Relaxed crystal structures

Zr2CoIrBi2 (I-42d), relaxed in r2SCAN+rVV10:
{"group": "I-42d", "cell": {"a": 6.311, "c": 12.572}, "sites": [["Co", "4a", 0, 0, 0], ["Ir", "4b", 0, 0, 0.5], ["Zr", "8d", 0.2484, 0.25, 0.125], ["Bi", "8d", 0.7657, 0.25, 0.125]]}

Zr2RhIrBi2 (I-42d), relaxed in r2SCAN+rVV10:
{"group": "I-42d", "cell": {"a": 6.404, "c": 12.805}, "sites": [["Rh", "4a", 0, 0, 0], ["Ir", "4b", 0, 0, 0.5], ["Zr", "8d", 0.2521, 0.25, 0.125], ["Bi", "8d", 0.7545, 0.25, 0.125]]}
